Relaxed structures: In0.0625Al0.5625Ga0.375As/In0.3125Ga0.6875As on GaAs(001)

Each layer is strained to the substrate's lattice, and an alloy is one quasirandom cell.

A superlattice of the two layers (Al15As48Ga22In11), relaxed in r2SCAN:
96
Lattice="7.9917 0 0 0 7.9917 0 0 0 34.9275" pbc="T T T"
Al 0.001 4.027 0.723
Al 3.998 4.025 0.744
Ga 3.995 7.952 0.718
Al 7.989 7.955 0.675
As 1.994 4.121 2.104
As 1.983 7.869 2.082
As 6.005 7.986 2.134
As 6 3.997 2.158
In 1.992 1.992 3.565
Al 5.994 1.99 3.57
Al 1.996 6.001 3.618
Al 5.996 5.999 3.577
As 4.005 5.996 5.011
As 7.983 5.996 5.013
As 4.085 1.996 5.073
As 7.894 1.999 5.079
Al 7.972 4.01 6.446
Ga 7.975 7.981 6.45
Ga 4.008 4.007 6.453
Ga 4.01 7.98 6.451
As 1.995 0 7.845
As 1.991 3.996 7.847
As 5.997 4.004 7.873
As 5.994 7.984 7.869
Ga 1.994 1.994 9.268
Al 5.996 1.994 9.263
Ga 1.994 5.997 9.266
Al 5.996 5.998 9.26
As 4 1.996 10.671
As 7.983 1.987 10.692
As 4.01 5.994 10.655
As 7.974 6.005 10.676
Al 4.011 4.004 12.065
Al 7.97 4.005 12.074
Ga 4.007 7.982 12.072
Al 7.969 7.983 12.115
As 2.001 4.081 13.411
As 5.985 3.992 13.516
As 2.014 7.911 13.458
As 5.964 0.005 13.557
Al 2.023 5.973 14.915
In 2.024 2.019 14.968
Al 5.961 2.019 14.972
Al 5.968 5.975 14.957
As 0.023 5.992 16.273
As 7.891 1.996 16.415
As 3.971 5.902 16.386
As 4.088 2.1 16.526
In 0.02 4.04 17.971
Ga 3.987 4.045 17.986
In 0.022 7.944 17.968
In 3.98 7.955 17.975
As 2.087 4 19.547
As 5.909 4.11 19.46
As 1.998 0.003 19.639
As 6 7.883 19.55
Ga 2.016 2.019 21.016
In 5.985 2.023 20.981
Ga 2.012 5.977 21.006
Ga 5.981 5.974 20.994
As 4.012 5.989 22.419
As 7.976 5.974 22.401
As 0.084 2.006 22.504
As 3.918 1.999 22.522
Ga 4.001 4.026 23.864
Ga 7.988 4.022 23.867
Ga 3.999 7.957 23.862
Ga 7.987 7.955 23.865
As 2.001 4.092 25.226
As 2.01 7.891 25.245
As 5.977 0 25.309
As 5.991 3.995 25.291
In 2.02 2.008 26.738
Ga 5.97 2.013 26.737
Ga 2.017 5.977 26.718
Ga 5.976 5.98 26.726
As 0.016 5.992 28.074
As 7.896 1.992 28.192
As 3.981 5.912 28.166
As 4.088 2.095 28.287
Ga 3.995 4.042 29.748
In 0.015 4.031 29.753
In 0.016 7.949 29.758
In 3.99 7.962 29.754
As 5.903 4.108 31.239
As 2.097 3.997 31.313
As 5.997 7.89 31.343
As 2.005 0.007 31.415
Ga 2.025 2.022 32.789
In 5.982 2.029 32.773
Ga 2.02 5.975 32.774
Ga 5.975 5.972 32.774
As 4.01 5.978 34.207
As 7.98 5.965 34.166
As 0.096 2.019 34.281
As 3.913 2.004 34.32
